Relaxed structures: amorphous Al40.5Si33.5La26 oxide

A learned potential made each cell by melting and quenching, and set its density. DFT then relaxed only the atoms.

A cell of the glass (Al12La8O50Si10), relaxed in r2SCAN:
80
Lattice="10.3764 0 0 0 10.3764 0 0 0 10.3764" pbc="T T T"
O 5.189 1.377 0.02
La 7.468 1.44 0.005
O 3.672 7.304 0.188
Si 4.565 10.274 0.193
O 6.392 6.034 0.397
O 5.716 9.187 0.634
O 9.187 6.008 0.691
O 4.141 3.912 0.764
Al 5.306 7.43 0.829
La 9.075 8.551 0.892
Si 1.534 0.047 1.007
O 3.168 10.213 1.065
O 6.633 3.59 1.248
Al 7.85 5.009 1.449
O 0.939 8.964 1.506
O 0.898 1.279 1.781
O 8.669 0.758 1.929
O 9.276 3.829 2.035
Al 5.07 3.156 2.087
La 2.6 7.358 2.375
O 0.926 5.803 2.537
Al 9.883 2.042 2.629
O 5.101 7.282 2.587
O 4.932 1.522 2.718
O 7.753 8.448 2.852
O 7.449 5.664 3.003
Si 0.044 4.59 3.058
O 0.806 3.183 3.446
Al 6.652 7.165 3.414
O 5.113 4.013 3.622
O 3.318 10.068 3.881
La 7.774 0.065 4.108
Si 4.344 0.915 4.097
O 8.879 2.096 4.214
O 9.669 4.907 4.483
La 7.471 4.152 4.788
O 2.316 7.631 4.773
Al 4.002 3.786 4.926
O 5.633 0.51 5.039
O 3.602 2.066 5.068
O 2.543 4.686 5.125
Al 2.327 9.362 5.133
O 0.651 10.035 5.079
O 6.592 7.024 5.177
La 0.512 3.349 5.77
Al 2.277 6.252 5.838
O 5.029 4.207 6.331
O 8.766 10.153 6.55
Si 0.056 10.123 6.573
Si 6.985 7.281 6.72
O 3.043 9.679 6.697
O 8.641 3.545 6.833
O 0.874 6.02 6.805
O 8.528 7.032 6.995
O 3.574 6.421 7.077
O 0.569 1.148 7.233
O 6.636 8.805 7.209
La 4.509 0.954 7.318
Si 4.766 5.383 7.424
O 0.435 8.759 7.352
Al 10.136 7.107 7.547
O 6.133 6.223 7.632
Si 7.662 9.945 7.799
O 6.798 0.913 7.967
Si 8.66 3.654 8.435
La 2.574 8.267 8.645
O 9.605 4.932 8.772
Al 0.779 1.668 8.925
O 2.193 2.721 8.93
O 4.42 4.661 8.869
O 4.117 9.864 9.057
O 9.492 2.397 9.158
O 7.195 3.739 9.164
O 8.338 9.634 9.24
O 0.208 7.195 9.327
O 1.113 0.171 9.796
Al 2.876 4.041 9.867
Si 0.012 5.696 9.979
Al 5.755 4.463 10.166
O 1.47 5.058 10.242

A cell of the glass (Al12La8O50Si10), relaxed in r2SCAN:
80
Lattice="10.3764 0 0 0 10.3764 0 0 0 10.3764" pbc="T T T"
Si 9.012 2.92 0.021
Al 5.687 7.047 0.229
O 7.804 3.97 0.327
O 9.934 10.041 0.333
Al 8.344 0.452 0.444
Al 6.033 3.797 0.5
O 2.487 5.041 0.53
O 0.447 7.312 0.513
O 4.105 7.734 0.556
O 7.097 7.406 1.246
O 4.192 0.833 1.26
O 9.309 1.974 1.296
O 7.105 0.561 1.812
La 1.498 0.673 1.949
La 2.174 6.682 2.012
O 5.476 3.553 2.069
Al 5.427 0.486 2.442
O 8.9 6.05 2.532
Si 7.626 7.084 2.754
O 2.898 2.79 2.863
O 2.536 9.082 2.867
Si 4.46 3.138 3.226
O 10.05 10.027 3.195
La 8.618 1.58 3.524
O 0.381 2.185 3.496
O 6.487 6.279 3.528
O 1.008 4.968 3.609
O 5.085 9.513 3.57
O 8.213 8.297 3.666
O 5.146 1.732 3.807
Al 1.587 3.322 3.946
Al 9.977 5.911 3.928
Si 3.661 8.846 4
O 0.35 7.494 4.071
O 3.691 7.2 4.2
Si 9.72 8.804 4.163
O 4.356 4.373 4.252
O 7.352 3.597 4.711
Al 6.982 5.31 4.852
Al 4.267 5.838 5.149
O 8.751 5.736 5.294
O 3.248 9.471 5.465
O 2.02 3.144 5.609
O 9.824 9.214 5.719
O 7.9 1.36 5.894
La 4.913 0.719 6.08
O 5.8 5.735 6.069
Si 7.455 2.88 6.188
O 3.142 5.631 6.528
Al 1.856 4.438 6.673
La 1.585 7.998 6.665
O 0.425 5.442 6.797
O 6.015 2.911 6.916
Si 9.186 5.251 6.85
O 8.665 3.699 6.951
O 6.34 9.792 7.301
La 9.11 0.067 7.648
O 0.8 1.194 7.828
O 8.513 6.062 8.026
O 3.547 1.34 8.131
La 4.964 4.712 8.054
O 2.109 3.635 8.273
O 0.165 8.579 8.344
Si 2.058 1.915 8.4
O 3.149 7.987 8.375
Si 6.213 9.266 8.806
O 6.087 7.679 9.028
O 8.501 1.762 9.395
O 4.758 9.869 9.469
O 7.499 9.778 9.617
O 5.195 2.779 9.729
Si 3.521 8.713 9.74
Al 4.194 1.355 9.961
Al 0.572 8.839 10.013
O 2.187 2.073 10.1
Al 1.67 3.841 10.078
O 10.272 3.92 10.058
O 5.656 5.374 10.204
La 8.93 6.22 10.241
O 2.214 9.484 10.314

A cell of the glass (Al12La8O50Si10), relaxed in r2SCAN:
80
Lattice="10.3764 0 0 0 10.3764 0 0 0 10.3764" pbc="T T T"
O 5.533 9.738 0.265
O 9.604 5.321 0.38
Al 5.776 5.663 0.418
Si 10.12 6.827 0.638
O 8.334 2.5 0.709
O 8.852 7.904 0.687
O 2.949 8.687 0.709
O 2.269 3.738 1.235
Al 4.643 8.501 1.213
Si 9.001 9.505 1.156
Al 8.58 4.14 1.275
O 6.908 4.719 1.32
O 5.2 6.897 1.442
La 6.166 1.352 1.586
O 0.068 9.796 1.772
O 3.697 1.688 1.994
O 0.533 6.93 2.064
O 7.799 9.832 2.233
La 2.178 10.165 2.435
Si 3.091 3.103 2.522
O 4.138 4.257 2.927
O 4.349 9.064 2.941
O 8.832 4.12 2.988
La 6.353 5.067 3.559
Si 10.314 7.07 3.575
O 8.748 7.445 3.603
O 6.184 2.426 3.738
O 2.079 2.944 3.836
Al 7.94 8.996 3.794
O 0.352 5.702 4.341
O 4.789 6.777 4.343
O 0.793 8.288 4.298
Si 4.884 8.41 4.379
Al 9.52 4.398 4.529
O 6.407 8.917 4.55
O 1.262 0.359 4.743
La 2.91 5.37 4.722
O 9.089 9.992 4.7
O 3.913 1.347 4.861
Si 5.201 2.301 5.035
Al 2.244 1.752 5.227
Si 0.225 9.562 5.197
O 8.064 5.139 5.286
O 4.722 3.804 5.562
O 3.907 8.838 5.615
O 9.946 3.203 5.725
La 8.35 1.376 6.341
O 6.096 1.786 6.303
O 2.029 5.374 6.777
O 0.033 9.303 6.76
O 2.026 1.997 6.946
Si 7.974 5.471 6.874
O 7.026 6.841 6.962
Al 3.905 9.052 7.318
O 9.386 5.914 7.511
O 7.297 4.221 7.619
O 4.558 5.965 7.725
La 0.384 3.895 7.816
O 7.429 10.046 7.894
La 5.296 3.302 7.976
O 4.165 0.283 8.086
Al 2.824 6.204 8.063
Si 5.832 6.911 8.078
O 5.367 8.465 8.14
O 2.733 7.986 8.19
O 9.273 2.099 8.312
La 8.96 8.385 8.296
Al 2.596 1.171 8.421
Al 5.892 10.215 8.895
O 1.648 10.373 9.244
O 3.001 2.682 9.279
O 6.448 1.551 9.419
O 2.252 5.21 9.408
O 6.523 6.453 9.434
Al 8.287 1.545 9.623
Al 1.944 8.724 9.652
O 0.602 7.549 9.812
Si 3.023 4.028 10.205
O 8.723 10.284 10.154
O 4.607 4.412 10.255

A cell of the glass (Al12La8O50Si10), relaxed in r2SCAN:
80
Lattice="10.3764 0 0 0 10.3764 0 0 0 10.3764" pbc="T T T"
O 1.495 0.331 0.048
La 7.907 1.131 0.104
Al 0.679 1.871 0.236
O 9.184 4.544 0.214
O 1.656 3.311 0.364
O 7.36 9.288 0.422
Al 5.728 3.926 0.481
Al 2.835 4.631 0.62
O 7.579 6.825 0.563
Si 8.241 5.42 1.182
O 1.088 7.732 1.175
La 3.314 9.066 1.325
O 9.763 1.88 1.442
O 4.592 2.982 1.445
Si 6.904 8.122 1.441
O 6.911 4.571 1.598
O 5.361 7.934 1.876
O 6.54 1.388 2.181
O 2.45 5.121 2.24
O 9.185 5.805 2.449
Si 5.084 2.001 2.637
La 0.209 3.923 2.66
O 7.728 8.138 2.826
O 3.881 0.87 2.929
O 1.735 9.831 2.949
La 10.113 8.245 2.993
Si 2.517 0.518 3.858
Al 2.518 5.675 3.879
O 5.414 2.756 4.057
O 1.651 1.884 4.163
O 1.157 6.779 4.182
O 8.947 10.151 4.158
La 7.799 1.786 4.29
La 6.326 6.854 4.275
O 9.189 3.597 4.605
O 3.946 6.28 4.612
O 1.825 4.303 4.721
O 2.916 10.291 5.267
Si 1.997 2.896 5.464
O 7.763 5.928 5.517
O 5.978 0.831 5.75
Si 9.008 9.66 5.703
Al 5.101 2.377 5.802
O 10.169 8.543 5.77
Al 8.982 4.799 5.908
Al 0.792 7.111 5.88
O 5.206 8.146 5.982
O 3.426 2.578 6.076
Al 3.863 7.012 6.224
O 7.653 8.961 6.235
O 9.222 0.688 6.512
O 2.297 7.861 6.484
Al 5.981 9.653 6.548
O 0.01 5.708 6.574
O 0.898 2.739 6.661
O 6.064 3.388 6.838
Al 2.623 9.584 6.788
Al 0.114 1.399 7.437
O 8.474 4.026 7.515
O 3.91 5.897 7.502
O 1.313 0.052 7.729
O 4.103 9.781 7.677
Si 6.909 4.024 8.043
O 6.454 9.822 8.329
O 6.541 5.563 8.497
La 0.222 4.492 8.708
La 8.021 7.903 8.724
Al 4.871 6.108 8.875
Si 4.999 9.431 8.998
O 10.153 2.013 9.058
Si 0.898 9.794 9.231
O 10.079 6.847 9.286
O 5.079 7.82 9.308
O 1.816 8.431 9.265
O 9.679 9.635 9.26
O 6.644 3.159 9.475
O 1.97 5.817 9.931
Si 1.083 7.16 10.053
O 4.45 5.007 10.25
O 4.556 10.253 10.28

A cell of the glass (Al13La7O50Si10), relaxed in r2SCAN:
80
Lattice="10.3217 0 0 0 10.3217 0 0 0 10.3217" pbc="T T T"
Si 5.583 4.338 0.059
Al 8.838 4.847 0.123
O 2.606 5.605 0.056
O 0.077 5.799 0.076
O 0.43 0.367 0.177
O 1.771 2.675 0.272
O 7.105 3.786 0.307
Si 3.774 6.575 0.603
O 6.166 0.571 0.773
O 4.801 3.065 0.792
O 5.22 5.703 0.864
Si 7.636 10.164 0.939
O 8.444 1.322 1.004
Al 0.037 1.933 0.971
Al 1.209 4.842 1.095
Al 6.715 2.237 1.159
O 9.936 3.659 1.243
O 2.212 9.217 1.395
Al 3.115 2.775 1.455
O 8.389 5.731 1.947
O 3.455 6.94 2.168
O 3.146 1.228 2.271
O 8.006 9.306 2.268
O 2.416 4.123 2.356
O 0.787 6.298 2.522
Al 1.664 0.155 2.719
O 0.448 1.427 2.653
Al 1.897 7.788 2.653
La 6.521 6.99 2.785
O 6.819 2.648 2.872
Si 9.548 6.071 3.02
O 0.62 9.023 3.143
Al 9.256 9.081 3.581
Al 4.078 0.919 3.736
O 8.909 7.346 3.817
La 9.035 2.183 3.969
O 5.84 4.904 4.014
O 5.351 10.133 3.975
Si 5.946 3.275 4.121
O 9.654 4.789 4.058
O 4.457 2.617 4.153
O 2.608 0.006 4.363
La 3.091 5.18 4.388
O 2.598 7.671 4.365
O 9.062 0.001 4.804
O 6.156 7.593 5.008
O 6.867 2.768 5.385
Si 2.567 8.962 5.382
Al 5.566 9.22 5.429
Si 10.032 4.854 5.674
O 1.236 5.332 5.897
O 9.85 3.269 6.039
O 1.272 8.955 6.304
O 3.96 9.001 6.257
O 4.478 4.557 6.411
O 8.945 5.739 6.447
La 6.619 5.913 6.594
O 6.334 10.203 6.666
Al 6.705 1.593 6.752
La 9.787 9.977 7.202
O 8.267 1.602 7.507
O 5.342 2.21 7.643
Si 4.432 3.556 7.695
Al 9.532 2.789 7.76
O 0.556 1.683 8.066
O 2.971 3.12 8.14
O 6.427 7.726 8.099
O 9.068 7.994 8.194
La 0.626 6.466 8.39
La 4.938 9.552 8.746
O 9.287 4.081 8.834
O 5.217 4.529 8.821
Al 2.019 1.943 8.976
Si 7.747 7.697 9.074
O 1.307 8.499 9.228
O 2.801 0.357 9.412
O 7.79 6.265 9.768
O 4.205 7.838 10.034
O 7.563 9.08 10.022
Si 1.682 9.691 10.206

A cell of the glass (Al12La8O50Si10), relaxed in r2SCAN:
80
Lattice="10.3764 0 0 0 10.3764 0 0 0 10.3764" pbc="T T T"
La 5.042 1.11 0.197
Si 8.21 5.052 0.281
O 0.722 2.727 0.443
O 4.939 6.996 0.634
O 9.357 5.891 1.026
O 8.298 8.437 1.145
Si 7.675 9.875 1.097
Al 1.797 1.642 1.246
O 7.64 3.948 1.315
O 8.825 0.637 1.412
O 3.246 2.63 1.775
O 3.176 5.483 1.834
Al 9.521 7.433 1.779
O 6.293 10.082 1.943
Si 4.165 6.703 2.054
O 0.692 8.136 2.128
O 3.298 8.107 2.467
O 0.893 1.067 2.704
O 5.668 2.567 2.885
Al 7.289 3.345 2.909
Al 9.471 0.912 3.013
Si 4.07 2.698 3.213
Si 1.826 8.011 3.241
O 5.152 6.725 3.347
O 8.979 7.221 3.479
O 8.46 2.198 3.63
O 3.518 1.253 3.844
La 5.107 9.324 3.907
Al 1.874 0.71 4.147
O 1.693 6.597 4.089
O 9.112 9.912 4.057
O 3.84 3.987 4.154
O 7.419 4.444 4.316
O 1.906 9.307 4.286
Si 8.56 8.457 4.476
Al 2.683 5.199 4.754
La 9.751 5.437 4.836
O 6.987 8.332 4.754
O 1.295 4.177 5.168
La 5.971 5.821 5.431
O 0.956 1.369 5.484
O 5.409 0.603 5.814
O 9.382 8.003 5.834
La 7.304 2.131 5.918
O 3.662 6.004 5.989
O 4.285 8.749 6.294
Al 0.865 2.926 6.363
O 9.466 3.354 6.627
La 0.644 9.716 6.84
O 8.175 5.823 6.879
Si 4.471 10.261 6.943
O 5.819 3.76 7.076
Al 3.671 7.326 7.152
O 2.971 0.409 7.284
O 0.343 5.632 7.406
Al 8.578 7.491 7.37
O 8.15 0.716 7.477
O 2.006 7.738 7.528
Al 9.257 4.707 7.738
O 7.215 8.363 7.753
O 1.577 2.971 7.939
Si 0.881 6.864 8.348
O 4.891 6.947 8.35
Al 7.043 9.954 8.264
O 5.3 10.3 8.342
O 9.959 7.859 8.417
O 0.612 0.641 8.596
Al 2.304 1.473 8.615
Si 5.313 3.399 8.579
O 3.949 2.52 8.852
O 6.449 2.544 9.356
O 8.915 4.264 9.371
O 4.863 4.714 9.528
La 9.236 1.795 9.571
Si 5.481 6.245 9.674
O 1.502 6.345 9.698
O 7.081 5.995 9.903
O 7.322 10.345 9.957
O 2.682 0.832 10.323
La 2.356 4.403 10.301
